Relaxed structures: amorphous SiO2/HfO2 with an oxide layer of 50% In and 50% Lu

Each slab has the added oxide between SiO2 below and HfO2 above. Learned potentials melted, quenched and relaxed it. DFT then relaxed only its middle, for up to 12 steps.

A slab (Hf24In4Lu4O108Si24), relaxed in r2SCAN:
164
Lattice="10.5 0 0 0 10.5 0 0 0 29" pbc="T T F"
O 0.076 7.246 5.158
O 2.615 6.814 5.334
O 3.907 4.44 5.739
O 7.717 6.801 5.688
O 5.443 2.107 5.825
O 1.752 9.341 5.8
O 6.523 4.466 5.876
Si 1.427 7.761 5.91
O 3.986 0.092 5.984
O 5.176 6.732 5.976
Si 9.23 7.217 6.088
Si 3.738 6.014 6.167
O 6.92 10.473 6.17
Si 5.208 3.607 6.302
O 9.103 8.836 6.273
Si 6.545 5.991 6.443
Si 5.449 0.635 6.504
Si 2.524 10.424 6.732
Si 8.323 10.082 6.941
O 1.488 1.186 6.958
O 9.348 0.839 7.143
O 9.539 5.99 7.132
O 10.342 3.313 7.172
O 1.266 7.563 7.527
Si 0.108 1.765 7.652
O 3.376 6.123 7.752
O 5.057 3.62 7.918
Si 10.142 4.735 7.952
O 5.37 0.556 8.124
O 6.45 5.825 8.094
O 2.964 9.984 8.251
O 7.96 9.428 8.367
Si 2.001 6.512 8.523
O 1.083 5.178 8.563
Si 5.653 4.68 8.981
Si 4.172 0.146 9.129
O 0.102 1.634 9.268
O 9.22 4.647 9.308
Si 8.595 8.751 9.739
O 2.389 7.152 9.928
O 9.147 7.224 9.879
O 3.502 1.346 9.996
O 6.553 3.8 10.039
O 4.629 5.356 9.986
O 4.804 9.489 10.065
O 9.82 9.738 10.212
Si 9.792 0.852 10.417
O 8.189 1.178 10.538
Si 9.417 5.714 10.542
O 7.339 8.812 10.773
O 0.427 5.53 11.121
Si 5.909 9.351 11.223
Si 3.191 2.216 11.336
O 2.045 3.355 11.257
Lu 3.899 6.744 11.275
Si 5.971 3.703 11.541
O 4.598 2.873 11.743
O 10.408 1.371 11.833
O 8.473 5.414 11.822
O 6.108 0.275 12.015
Si 7.445 1.204 11.974
Si 1.494 4.718 12.023
O 7.083 2.731 12.314
O 5.213 8.384 12.293
O 5.792 5.059 12.414
O 2.759 1.145 12.503
O 2.719 5.609 12.514
O 8.39 0.548 13.152
Si 9.932 1.077 13.373
O 0.645 4.3 13.377
In 8.916 4.557 13.594
O 0.66 0.136 13.921
Si 2.208 0.655 13.934
O 9.758 2.377 14.326
Lu 5.122 9.123 14.314
Hf 5.744 5.201 14.361
O 4.503 7.084 14.387
O 3.278 10.152 14.603
O 7.255 3.857 14.685
O 7.259 6.673 14.773
O 2.206 1.969 14.985
O 4.614 3.715 15.082
Hf 0.76 3.634 15.349
O 5.675 0.96 15.579
O 9.661 4.799 15.582
In 7.537 2.041 15.709
Hf 4.052 2.063 15.922
O 8.741 0.388 15.991
O 2.105 4.93 16.014
Lu 3.327 6.663 16.032
Si 6.736 7.104 16.224
O 6.13 8.634 16.307
O 5.502 5.999 16.443
O 0.553 3.311 17.413
O 3.146 8.247 17.39
O 7.679 6.701 17.509
O 3.779 3.173 17.616
O 7.28 3.671 17.561
In 9.042 4.88 17.59
O 3.899 0.61 17.697
O 0.379 0.853 17.836
Hf 9.112 10.363 17.825
O 7.192 1.111 17.868
O 3.644 5.79 18.033
O 0.341 5.92 17.951
Hf 5.777 10.121 17.997
In 5.446 4.64 18.085
O 10.402 8.793 18.106
Lu 1.939 9.899 18.13
Hf 1.956 4.662 18.151
O 7.618 9.209 18.651
O 5.302 8.523 19.15
Hf 0.328 2.189 19.312
O 9.168 3.463 19.32
Hf 3.641 7.383 19.309
Hf 3.818 1.988 19.373
Hf 7.412 2.389 19.394
Hf 0.34 7.307 19.38
Hf 7.17 7.431 19.415
O 5.538 3.211 19.602
O 2.077 3.272 19.589
O 2.027 8.52 19.718
O 5.479 0.672 19.803
O 2.107 0.784 19.828
O 9.059 0.907 19.757
O 5.636 6.079 19.752
O 8.969 6.466 19.823
O 1.979 5.995 19.852
O 0.289 1.99 21.492
O 3.78 1.99 21.492
O 7.286 1.986 21.489
O 0.293 7.238 21.473
O 3.776 7.238 21.474
O 7.286 7.232 21.471
O 0.288 4.708 21.685
O 3.788 4.709 21.685
O 7.287 4.704 21.675
O 0.291 9.962 21.675
O 3.786 9.963 21.675
O 7.288 9.958 21.668
Hf 2.038 0.582 21.972
Hf 5.538 0.576 21.967
Hf 9.039 0.576 21.968
Hf 2.037 5.826 21.963
Hf 5.538 5.82 21.959
Hf 9.038 5.819 21.959
Hf 0.288 3.239 23.079
Hf 3.788 3.239 23.078
Hf 7.288 3.237 23.075
Hf 0.29 8.486 23.059
Hf 3.786 8.487 23.06
Hf 7.288 8.484 23.054
O 5.538 1.94 23.445
O 9.037 1.938 23.447
O 2.036 7.193 23.438
O 5.536 7.191 23.425
O 9.039 7.188 23.427
O 2.037 1.943 23.454
O 2.038 4.388 23.498
O 5.541 4.385 23.497
O 9.034 4.384 23.496
O 2.038 9.636 23.491
O 5.54 9.631 23.486
O 9.037 9.629 23.485

A slab (Hf24In4Lu4O108Si24), relaxed in r2SCAN:
164
Lattice="10.5 0 0 0 10.5 0 0 0 29" pbc="T T F"
O 3.533 9.895 5.195
O 1.272 0.677 5.284
O 3.287 2.171 5.251
O 3.229 7.18 5.544
O 9.991 2.781 5.638
Si 2.821 0.724 5.798
O 2.45 4.68 5.761
O 5.011 3.895 5.938
O 9.232 0.253 5.987
Si 0.002 1.269 6.045
O 7.404 2.807 6.094
Si 3.462 3.5 6.157
Si 3.416 8.642 6.225
Si 2.376 6.126 6.455
Si 8.826 3.444 6.565
O 0.836 6.633 6.617
O 8.62 5.064 6.664
Si 6.089 3.212 6.942
O 1.993 8.897 7.021
O 7.237 9.408 7.112
O 4.726 8.61 7.158
Si 8.752 9.887 7.286
O 3.221 0.674 7.404
O 6.768 6.92 7.358
Si 0.744 7.982 7.548
O 9.786 8.64 7.459
O 0.48 1.343 7.604
O 5.498 1.942 7.764
O 3.233 3.182 7.757
Si 7.53 5.58 7.78
Si 6.188 8.374 7.776
O 6.457 4.384 7.993
O 3.021 6.167 7.97
O 9.069 2.975 8.107
Si 3.953 1.817 8.306
O 8.807 0.345 8.605
Si 9.789 1.639 8.664
O 1.132 7.653 9.078
O 8.341 5.811 9.187
Si 2.561 6.95 9.424
O 6.224 8.233 9.364
O 3.61 1.607 9.84
O 3.688 8.064 9.832
O 10.105 1.926 10.203
Si 5.102 8.576 10.463
O 5.522 10.147 10.655
O 7.448 1.569 10.842
Si 8.628 5.52 10.755
O 2.199 6.145 10.803
O 8.585 3.922 11.04
Si 8.846 2.344 11.171
O 10.066 6.115 11.236
Si 3.573 1.321 11.428
Si 6.302 0.701 11.6
O 7.484 6.253 11.634
O 3.177 10.275 11.733
O 5.367 7.813 11.851
O 5.081 1.745 11.971
Si 1.025 5.936 11.956
O 2.709 2.336 12.321
O 5.134 5.236 12.488
Si 6.111 6.479 12.469
O 9.374 1.832 12.594
O 1.192 4.533 12.667
O 6.91 0.07 12.952
O 1.161 7.094 13.207
Lu 0.804 2.596 13.367
Lu 4.248 3.68 13.52
In 2.66 9.853 13.606
O 1.017 0.416 13.937
O 6.588 7.062 13.939
In 7.818 1.867 14.102
O 8.846 3.76 14.136
Lu 7.701 8.971 14.284
O 5.896 2.678 14.386
O 9.738 8.328 14.605
Si 0.455 7.249 14.704
O 8.607 0.2 15.044
O 2.583 3.092 15.003
O 3.909 9.904 15.193
O 4.962 4.904 15.392
O 0.009 5.845 15.373
Lu 10.48 10.249 15.613
O 0.187 2.416 15.655
O 1.507 8.222 15.661
Hf 9.404 4.202 15.844
In 6.146 6.516 15.918
Si 1.731 2.523 16.235
O 7.767 2.35 16.255
Hf 5.846 3.296 16.303
O 7.158 8.434 16.299
Si 3.78 0.39 16.474
O 7.542 4.905 16.483
O 2.188 0.943 16.55
O 4.841 1.541 16.651
Hf 2.441 8.198 17.547
O 1.574 3.392 17.593
O 4.441 3.931 17.794
O 3.931 6.903 17.793
O 3.847 9.868 17.776
O 9.523 10.411 17.765
O 1.327 6.589 17.866
Hf 8.153 1.529 18.018
O 9.355 3.514 17.992
O 6.558 6.699 18.05
In 2.71 5.041 18.175
O 9.054 6.808 18.152
Hf 7.765 8.515 18.26
O 6.824 0.082 18.45
O 6.799 3.042 18.511
Hf 7.833 5.067 18.582
O 1.177 8.812 18.997
Hf 0.207 3.266 19.531
Hf 0.045 6.784 19.48
Hf 5.139 6.825 19.539
Hf 5.057 10.167 19.495
O 1.159 1.506 19.565
Hf 5.149 3.438 19.581
Hf 0.045 10.394 19.581
O 1.171 4.99 19.745
O 6.367 8.506 19.7
O 4.377 1.55 19.93
O 9.09 1.581 19.923
O 3.873 5.114 20.022
O 6.386 5.118 19.951
O 3.879 8.532 20.012
O 9.206 8.643 19.963
O 9.207 5.107 20.064
O 5.088 6.828 21.649
O 5.087 3.327 21.653
O 10.339 3.321 21.67
O 10.339 6.823 21.67
O 5.086 10.329 21.653
O 10.338 10.32 21.667
O 2.559 6.826 21.847
O 2.559 10.323 21.848
O 2.562 3.327 21.851
O 7.813 3.329 21.858
O 7.815 6.831 21.859
O 7.811 10.333 21.86
Hf 3.679 1.576 22.134
Hf 3.678 5.078 22.134
Hf 3.678 8.576 22.132
Hf 8.93 1.579 22.154
Hf 8.93 5.079 22.154
Hf 8.929 8.582 22.152
Hf 1.099 3.323 23.249
Hf 6.34 3.33 23.241
Hf 1.097 6.824 23.249
Hf 6.34 6.831 23.238
Hf 1.097 10.322 23.247
Hf 6.338 10.332 23.242
O 5.048 1.583 23.61
O 10.307 1.573 23.622
O 5.047 5.083 23.608
O 10.302 5.072 23.627
O 5.047 8.581 23.606
O 10.302 8.58 23.626
O 2.249 1.573 23.666
O 7.49 1.583 23.676
O 2.245 5.077 23.666
O 7.487 5.081 23.671
O 2.246 8.571 23.666
O 7.487 8.582 23.672

A slab (Hf24In4Lu4O108Si24), relaxed in r2SCAN:
164
Lattice="10.5 0 0 0 10.5 0 0 0 29" pbc="T T F"
O 6.418 1.572 5.308
O 6.151 4.342 5.334
O 4.098 6.416 5.309
O 1.29 6.825 5.353
O 8.534 3.008 5.481
O 9.166 7.465 5.453
O 7.341 9.453 5.615
O 0.769 2.7 5.88
Si 6.956 3.012 5.877
O 10.021 4.987 5.943
Si 5.498 5.743 5.941
O 6.619 6.899 5.885
O 4.811 10.078 5.873
Si 2.75 7.057 6.048
Si 6.309 0.128 6.067
Si 10.364 6.546 6.083
Si 7.791 7.989 6.168
O 2.642 0.963 6.338
Si 9.867 3.431 6.288
O 2.774 8.665 6.279
Si 3.431 10.082 6.702
Si 2.055 2.389 6.836
O 3.116 3.634 6.856
O 5.06 5.32 7.448
O 2.64 6.227 7.442
O 6.863 2.955 7.51
O 6.517 0.387 7.652
O 10.346 6.828 7.694
Si 3.524 4.917 7.801
O 8.091 8.083 7.775
O 9.66 3.035 7.863
O 3.594 10.123 8.308
O 1.585 2.335 8.394
Si 6.589 1.735 8.538
Si 9.029 7.041 8.615
O 8.13 5.674 8.789
Si 0.179 2.709 9.123
O 3.364 4.941 9.424
O 5.266 1.625 9.491
O 7.768 1.695 9.615
Si 3.245 9.241 9.634
O 1.655 9.285 9.744
O 3.835 7.707 9.765
O 5.643 5.594 9.913
O 10.214 1.46 10.069
Si 7.138 6.067 10.06
O 9.443 7.42 10.106
O 0.349 3.918 10.21
O 6.917 7.735 10.174
Si 4.152 6.139 10.307
O 8.676 9.875 10.646
Si 8.772 1.001 10.666
Si 5.115 0.712 10.828
In 0.744 7.923 10.79
O 3.817 10.265 10.795
O 1.59 6.137 11.127
Si 7.42 8.935 11.124
O 7.868 5.423 11.35
O 6.288 10.139 11.331
Si 0.951 4.733 11.503
O 4.128 6.127 11.899
O 8.407 1.566 12.147
O 5.119 1.727 12.089
O 2.058 3.914 12.379
O 10.183 5.019 12.573
O 7.619 8.258 12.58
O 10.354 8.011 12.677
Lu 8.612 3.533 12.943
Hf 8.625 6.579 12.853
Lu 3.241 2.295 13.122
O 2.117 9.273 13.485
In 6.293 0.634 13.567
O 7.431 5.044 13.74
Lu 3.301 5.566 13.679
Si 0.833 8.364 13.929
O 4.226 0.333 14.1
O 4.307 3.66 14.167
O 1.563 6.926 14.312
O 1.828 1.238 14.391
Si 2.744 10.385 14.536
O 9.652 3.742 14.843
O 9.215 6.718 14.814
O 7.423 10.079 14.924
O 6.933 2.187 14.952
In 6.076 4.175 15.053
O 0.009 9.123 15.11
O 4.9 6.078 15.156
O 2.09 4.535 15.397
Hf 0.38 5.569 15.355
In 8.475 8.44 15.776
O 2.451 9.907 16.048
Lu 0.491 0.57 16.438
Si 9.113 3.681 16.365
Si 5.191 6.926 16.502
Hf 7.312 0.832 16.622
O 7.644 4.422 16.601
O 6.768 7.356 16.607
O 0.84 6.851 16.877
O 4.005 7.903 16.936
O 9.175 2.198 16.998
Hf 2.752 3.546 17.038
O 10.236 4.603 17.092
O 8.856 10.063 17.131
O 1.606 2.096 17.299
O 5.799 10.314 17.285
O 4.68 2.968 17.377
Hf 2.039 8.347 17.358
O 5.229 5.828 17.758
O 0.716 9.646 18.03
O 8.964 6.635 18.052
Hf 7.304 5.742 18.178
O 2.313 4.89 18.427
O 7.292 1.673 18.574
Hf 0.312 6.057 18.812
Hf 5.588 2.704 19.115
O 2.142 7.308 19.069
O 7.495 8.99 19.149
Hf 5.693 9.582 19.117
Hf 9.411 9.491 19.194
O 7.345 4.067 19.259
Hf 3.768 6.113 19.346
Hf 8.956 2.679 19.363
O 9.841 0.914 19.732
O 10.143 4.309 19.713
O 4.902 7.805 19.707
O 5.042 0.886 19.789
O 4.761 4.393 19.846
O 10.234 7.794 19.82
O 3.548 2.607 21.428
O 8.798 2.607 21.431
O 3.548 6.109 21.428
O 8.798 6.108 21.431
O 3.549 9.607 21.428
O 8.798 9.605 21.43
O 0.825 2.604 21.631
O 6.077 2.606 21.626
O 0.826 6.104 21.629
O 6.077 6.105 21.625
O 0.826 9.604 21.628
O 6.076 9.607 21.625
Hf 4.965 0.857 21.913
Hf 10.215 0.852 21.915
Hf 4.965 4.357 21.911
Hf 10.214 4.353 21.916
Hf 4.964 7.856 21.911
Hf 10.214 7.853 21.916
Hf 2.301 2.603 23.015
Hf 7.551 2.605 23.016
Hf 2.302 6.103 23.016
Hf 7.551 6.105 23.016
Hf 2.303 9.602 23.015
Hf 7.55 9.605 23.015
O 1.156 0.852 23.441
O 3.598 0.855 23.385
O 6.405 0.856 23.438
O 8.847 0.854 23.388
O 1.156 4.354 23.444
O 3.597 4.356 23.384
O 6.405 4.357 23.439
O 8.846 4.357 23.389
O 1.158 7.853 23.44
O 3.598 7.856 23.387
O 6.406 7.856 23.437
O 8.847 7.856 23.39

A slab (Hf24In4Lu4O108Si24), relaxed in r2SCAN:
164
Lattice="10.5 0 0 0 10.5 0 0 0 29" pbc="T T F"
O 2.559 4.74 5.194
O 4.433 6.752 5.207
O 5.259 4.156 5.263
O 10.474 4.151 5.53
Si 4.066 5.213 5.641
O 2.59 8.597 5.64
O 5.955 1.586 5.748
O 5.133 9.379 5.703
O 7.864 3.404 5.941
O 10.284 9.016 5.918
Si 4.122 8.143 6.046
Si 6.244 3.152 6.128
Si 1.242 4.993 6.145
O 0.971 6.608 6.176
O 7.634 10.082 6.204
Si 1.165 8.214 6.348
Si 6.064 0.06 6.362
Si 9.262 3.897 6.605
Si 8.955 9.348 6.844
O 3.843 5.244 7.24
O 9.126 5.378 7.247
O 8.441 7.936 7.418
O 4.256 7.725 7.644
O 5.896 3.523 7.673
O 1.379 4.453 7.697
O 9.848 2.943 7.82
O 5.434 0.229 7.861
O 1.408 8.662 7.881
O 6.817 6.023 8.021
Si 8.358 6.497 8.097
O 9.446 10.3 8.058
Si 3.867 6.323 8.434
Si 6.134 4.733 8.735
Si 0.545 3.571 8.794
Si 2.363 8.655 9.177
O 3.439 9.881 9.212
Si 4.889 0.103 9.375
O 4.842 5.48 9.422
O 2.765 7.051 9.406
Si 8.806 0.121 9.525
O 7.751 1.356 9.451
O 1.389 2.5 9.647
O 8.842 6.529 9.618
O 5.094 1.652 9.861
O 6.822 3.839 9.912
O 10.456 4.566 9.94
O 8.098 9.273 10.069
Si 6.587 2.219 10.253
O 1.412 9.042 10.403
O 5.64 9.74 10.519
O 10.007 0.421 10.581
Si 9.604 5.67 10.744
O 6.512 7.378 11.129
Si 6.911 8.94 11.129
Si 1.762 2.51 11.257
Si 0.748 10.178 11.306
O 0.038 6.736 11.532
O 3.075 3.353 11.591
O 1.725 0.912 11.757
O 6.797 2.049 11.814
O 8.591 5.074 11.872
O 0.649 3.22 12.26
O 0.354 9.251 12.592
O 7.434 9.313 12.64
In 6.921 6.265 12.702
Si 0.39 7.638 12.827
In 7.901 3.304 12.884
Lu 2.428 4.777 13.01
O 1.691 6.947 13.459
O 8.976 1.81 13.751
O 6.659 4.619 13.847
In 0.555 2.1 14.036
O 9.64 7.502 13.961
O 3.847 5.54 14.332
O 6.702 7.295 14.527
Hf 7.903 8.906 14.513
O 1.982 3.559 14.706
O 4.524 0.82 15.236
O 9.479 10.047 15.193
O 1.499 0.756 15.323
Lu 5.539 5.574 15.538
O 0.219 5.687 15.528
Lu 2.489 6.675 15.613
Si 10.075 7.154 15.558
O 6.924 10.343 15.626
Hf 8.63 1.414 15.713
In 3.168 2.208 15.75
O 10.061 2.836 15.88
O 0.811 8.148 16.013
O 7.259 2.773 16.133
Si 5.466 0.155 16.31
O 8.718 7.594 16.306
O 4.298 7.158 16.43
O 4.834 3.576 16.507
Hf 0.609 10.079 16.716
Hf 0.549 4.186 16.957
Si 6.085 2.829 17.213
O 2.142 5.421 17.336
O 4.938 9.536 17.298
O 9.509 0.693 17.411
O 2.037 2.681 17.393
O 5.778 1.235 17.582
O 2.282 0.079 17.924
O 9.519 5.304 17.878
O 6.103 6.126 17.925
Lu 8.007 7.098 18.305
Hf 4.695 7.777 18.291
O 6.515 3.415 18.637
O 2.538 7.705 18.627
O 0.128 9.431 18.828
O 6.653 8.627 18.941
O 9.308 2.711 19.151
Hf 2.513 2.387 19.27
O 1.073 3.957 19.274
Hf 2.335 5.702 19.332
Hf 9.497 0.741 19.397
O 3.768 4.013 19.415
Hf 2.126 9.497 19.529
Hf 5.734 10.429 19.463
Hf 5.716 4.911 19.579
Hf 9.616 4.548 19.689
O 4.184 9.182 19.786
O 7.563 0.752 20.01
O 4.11 1.258 19.991
O 7.72 5.795 20.009
O 4.298 6.404 19.961
O 0.925 1.17 20.065
O 0.547 6.268 20.093
O 2.403 5.04 21.672
O 5.904 5.04 21.672
O 9.405 5.04 21.67
O 2.404 10.289 21.673
O 5.903 10.29 21.673
O 9.406 10.289 21.674
O 2.404 2.315 21.865
O 5.904 2.315 21.867
O 9.402 2.315 21.865
O 2.403 7.567 21.863
O 5.904 7.566 21.866
O 9.403 7.566 21.865
Hf 0.652 1.2 22.155
Hf 4.153 1.2 22.156
Hf 7.653 1.201 22.156
Hf 0.653 6.45 22.154
Hf 4.153 6.451 22.154
Hf 7.653 6.451 22.154
Hf 2.404 3.786 23.254
Hf 5.904 3.787 23.255
Hf 9.404 3.787 23.255
Hf 2.404 9.036 23.256
Hf 5.905 9.037 23.256
Hf 9.405 9.036 23.256
O 0.653 5.081 23.628
O 4.153 5.08 23.628
O 7.655 5.08 23.628
O 0.654 10.331 23.63
O 4.154 10.33 23.631
O 7.653 10.329 23.63
O 0.653 2.639 23.678
O 4.154 2.639 23.681
O 7.653 2.638 23.683
O 0.654 7.888 23.679
O 4.153 7.888 23.68
O 7.654 7.888 23.682

A slab (Hf24In4Lu4O108Si24), relaxed in r2SCAN:
164
Lattice="10.5 0 0 0 10.5 0 0 0 29" pbc="T T F"
O 8.712 0.802 5.323
O 0.924 1.578 5.438
O 3.571 0.845 5.49
O 3.072 6.178 5.479
O 9.361 3.34 5.565
O 2.744 3.464 5.579
O 6.132 10.405 5.721
O 8.337 8.736 5.765
Si 9.87 1.815 5.903
O 0.664 5.128 5.886
O 4.128 8.732 5.949
Si 2.43 1.911 6.007
O 8.807 6.131 5.975
Si 2.249 4.91 6.127
Si 7.721 10.218 6.067
Si 4.583 10.281 6.248
Si 9.651 4.77 6.309
Si 3.612 7.319 6.535
Si 8.448 7.494 6.805
O 4.711 6.505 7.413
O 9.931 1.533 7.506
O 7.008 7.413 7.499
O 2.352 7.602 7.545
O 2.51 1.845 7.634
O 7.852 10.403 7.679
O 2.392 4.998 7.752
O 4.439 0.126 7.851
O 9.295 4.494 7.881
O 9.434 7.773 8.083
O 7.606 2.42 8.175
O 6.715 4.896 8.263
Si 6.062 6.389 8.274
Si 8.604 1.15 8.36
Si 7.96 3.932 8.634
Si 2.115 6.365 8.584
Si 3.667 1.329 8.653
O 4.771 2.489 9.029
O 0.706 6.543 9.337
Si 10.396 7.96 9.333
O 0.96 9.203 9.302
O 3.213 6.54 9.748
O 6.073 6.94 9.814
O 2.961 0.452 9.874
O 8.967 0.878 9.887
O 8.3 4.133 10.205
O 4.939 4.723 10.249
Si 1.943 9.813 10.455
Si 4.626 3.178 10.567
O 9.585 8.131 10.716
O 0.538 3.459 10.891
Si 5.586 5.97 10.993
O 3.096 3.248 11.196
In 10.039 1.735 11.318
Si 3 6.933 11.291
O 2.558 8.502 11.296
O 1.055 0.068 11.584
O 5.637 2.608 11.657
Si 1.768 3.999 11.748
Si 8.291 4.713 11.705
O 1.983 5.717 11.833
O 6.771 5.374 11.938
O 4.497 6.736 11.949
O 9.201 5.997 12.107
Si 9.4 7.598 12.222
O 8.618 3.486 12.673
O 8.399 8.67 12.922
O 0.233 7.727 13.171
O 9.982 1.154 13.325
O 1.278 3.824 13.332
In 5.856 3.704 13.402
In 0.522 9.852 13.483
O 4.059 4.656 13.813
O 6.094 8.063 13.92
O 6.949 0.207 13.963
In 1.192 5.907 13.986
Si 7.289 9.091 14.079
O 2.878 7.145 14.245
Hf 9.997 2.898 14.45
Hf 4.836 6.59 14.598
O 6.63 5.234 14.704
O 5.591 2.35 14.954
Si 6.864 1.379 15.105
O 9.67 4.766 15.134
O 8.157 2.394 15.197
O 1.384 9.645 15.284
O 8.086 9.073 15.514
Lu 3.225 3.734 15.57
O 0.926 2.22 15.66
O 1.681 5.311 15.939
Hf 7.814 4.665 16.236
O 4.455 5.383 16.235
O 4.606 7.986 16.165
Lu 2.332 7.761 16.29
O 3.445 1.571 16.44
Hf 1.794 0.628 16.598
O 6.748 0.624 16.591
Si 7.77 9.808 16.941
O 8.48 6.22 17.211
Lu 0.017 5.332 17.378
O 9.104 3.575 17.588
O 2.742 9.482 17.562
O 9.171 10.31 17.566
O 6.496 4.237 17.769
O 0.745 7.29 17.796
O 3.639 3.517 17.903
O 6.943 8.843 17.911
Hf 5.002 1.778 18.077
O 3.327 6.864 18.105
Hf 4.877 8.461 18.075
Hf 4.795 5.297 18.169
O 1.232 0.975 18.566
O 4.779 10.423 18.615
O 5.832 6.827 18.911
O 6.467 2.166 19.227
O 1.194 5.069 19.226
Lu 7.93 7.059 19.212
Hf 8.098 3.28 19.298
Hf 9.991 10.354 19.377
Hf 2.441 3.582 19.546
Hf 1.877 7.19 19.461
Hf 2.79 10.336 19.473
O 3.577 1.774 19.833
O 1.129 9.101 19.751
O 9.254 1.688 19.937
O 8.744 5.142 19.901
O 3.652 8.526 19.94
O 3.772 4.987 19.971
O 9.033 8.727 19.954
O 2.467 3.414 21.585
O 7.721 3.433 21.585
O 2.472 6.904 21.591
O 7.724 6.932 21.584
O 2.466 10.427 21.594
O 7.719 10.421 21.593
O 4.996 3.423 21.773
O 10.244 3.426 21.787
O 4.997 6.92 21.774
O 10.251 6.926 21.784
O 4.991 10.425 21.789
O 10.245 10.423 21.799
Hf 3.875 1.675 22.075
Hf 9.132 1.676 22.077
Hf 3.876 5.17 22.069
Hf 9.132 5.178 22.07
Hf 3.883 8.669 22.073
Hf 9.132 8.673 22.082
Hf 1.216 3.422 23.174
Hf 6.46 3.428 23.165
Hf 1.215 6.918 23.176
Hf 6.465 6.923 23.165
Hf 1.216 10.421 23.183
Hf 6.463 10.425 23.173
O 7.752 1.682 23.539
O 2.505 5.161 23.545
O 7.752 5.182 23.536
O 2.507 8.665 23.539
O 7.755 8.674 23.549
O 0.065 1.676 23.608
O 2.506 1.674 23.551
O 5.313 1.681 23.598
O 0.062 5.176 23.603
O 5.311 5.174 23.595
O 0.067 8.668 23.613
O 5.316 8.671 23.597

A slab (Hf24In4Lu4O108Si24), relaxed in r2SCAN:
164
Lattice="10.5 0 0 0 10.5 0 0 0 29" pbc="T T F"
O 4.519 5.859 5.147
O 4.384 8.617 5.249
O 6.736 7.377 5.286
O 4.951 3.143 5.481
O 8.844 5.83 5.624
O 5.227 0.574 5.684
Si 5.155 7.275 5.67
O 8.979 3.137 5.823
O 2.621 10.382 5.936
O 0.638 4.596 6.081
Si 4.517 4.554 6.138
Si 8.043 7.101 6.221
Si 4.161 9.939 6.155
O 8.569 0.456 6.329
Si 9.541 4.578 6.34
O 9.036 8.365 6.283
O 1.422 2.11 6.391
Si 5.426 1.963 6.498
Si 8.461 1.982 6.845
O 3.075 4.313 6.831
Si 1.624 3.633 6.945
Si 1.598 0.597 6.971
O 6.899 2.22 7.064
Si 9.264 9.726 7.119
O 5.689 4.797 7.245
O 0.322 10.137 7.164
O 5.017 7.252 7.296
O 7.51 6.721 7.718
O 4.37 9.854 7.795
O 4.508 1.939 7.852
O 9.303 4.631 7.973
Si 6.006 6.187 8.017
O 9.339 2.092 8.226
O 2.257 0.732 8.45
O 1.1 3.578 8.498
Si 3.866 0.668 8.636
O 8.564 9.489 8.587
Si 10.008 3.449 8.858
O 5.625 6.11 9.555
Si 8.058 9.378 10.111
O 4.224 1.05 10.178
O 10.055 3.268 10.458
O 4.348 3.926 10.525
O 6.546 9.819 10.452
Si 5.405 5.146 10.802
O 8.391 7.896 10.754
O 9.014 10.413 10.917
Si 4.161 2.413 11.114
O 6.802 4.386 11.107
O 8.142 2.3 11.831
Si 9.723 2.635 11.91
O 5.611 2.169 11.985
O 2.912 2.285 12.046
O 5.061 6.1 12.062
Si 6.9 3.224 12.216
In 6.049 0.017 12.33
O 9.935 6.372 12.323
Si 8.809 7.53 12.287
O 10.354 1.198 12.504
Si 9.226 10.425 12.512
O 9.537 8.87 12.929
O 9.921 3.841 12.959
O 5.309 8.701 13.012
Si 5.751 7.108 13.147
O 7.401 7.077 13.057
O 7.864 0.176 13.431
O 1.683 5.07 13.418
Si 0.117 5.298 13.359
Lu 2.388 1.045 13.625
O 6.947 3.816 13.685
O 1.843 9.576 13.703
O 4.549 0.621 14.239
O 4.964 6.791 14.559
O 9.235 2.075 14.758
O 9.8 5.554 14.779
In 3.086 5.495 14.924
O 1.86 7.196 14.97
Hf 8.412 3.962 15.087
Si 1.715 8.796 15.087
In 4.809 8.966 15.122
O 1.486 1.99 15.187
In 4.9 2.062 15.75
Lu 8.035 0.487 15.78
Si 0.028 2.051 15.797
O 3.917 3.828 15.86
O 0.302 8.882 15.88
O 3.006 9.285 16.05
O 6.899 2.251 16.094
O 6.534 9.409 16.096
O 10.143 3.525 16.461
Lu 0.33 6.622 16.52
O 10.049 0.756 16.641
O 7.531 4.779 16.557
O 2.199 5.384 16.886
O 9.207 7.719 17.612
O 4.83 2.547 17.888
O 4.748 7.878 17.938
Hf 10.285 9.513 17.859
O 4.835 10.471 17.924
O 1.619 0.09 17.99
Hf 3.221 4.047 18.014
O 1.474 8.001 18.034
O 8.229 10.151 17.957
Hf 6.768 3.661 18.055
O 8.436 2.338 18.171
O 1.488 2.93 18.246
Hf 6.412 9.209 18.185
Hf 3.135 9.317 18.303
Hf 9.957 3.724 18.496
O 5.296 5.019 18.498
O 0.12 5.62 18.68
O 8.211 4.699 19.094
Lu 8.643 6.725 19.411
O 3.022 5.472 19.491
Hf 4.801 6.624 19.518
O 10.184 0.198 19.602
Hf 4.872 1.336 19.61
Hf 1.51 1.371 19.593
Hf 1.463 6.792 19.631
Hf 8.327 1.046 19.661
O 6.662 7.698 19.732
O 6.549 -0.001 19.803
O 3.205 0.136 19.897
O 6.603 2.591 20.005
O 3.285 2.693 20.044
O 3.205 7.986 20.027
O 10.24 2.67 20.143
O 10.297 7.925 20.122
O 1.464 1.494 21.73
O 4.956 1.492 21.731
O 8.451 1.492 21.732
O 4.953 6.745 21.709
O 8.452 6.747 21.706
O 1.46 6.75 21.705
O 1.46 4.021 21.915
O 4.956 4.018 21.925
O 8.456 4.017 21.921
O 1.463 9.277 21.903
O 4.965 9.275 21.906
O 8.46 9.275 21.904
Hf 3.207 2.903 22.217
Hf 6.705 2.904 22.218
Hf 10.209 2.906 22.213
Hf 3.212 8.158 22.185
Hf 6.711 8.157 22.188
Hf 10.211 8.16 22.183
Hf 1.463 0.236 23.307
Hf 4.963 0.236 23.31
Hf 8.461 0.236 23.309
Hf 1.459 5.498 23.294
Hf 4.956 5.498 23.301
Hf 8.458 5.498 23.296
O 3.21 1.53 23.692
O 6.705 1.532 23.693
O 10.21 1.531 23.683
O 3.204 4.348 23.738
O 6.708 4.351 23.736
O 10.21 4.351 23.73
O 3.205 6.79 23.663
O 6.705 6.791 23.664
O 10.207 6.79 23.655
O 3.214 9.586 23.721
O 6.715 9.587 23.727
O 10.212 9.588 23.721
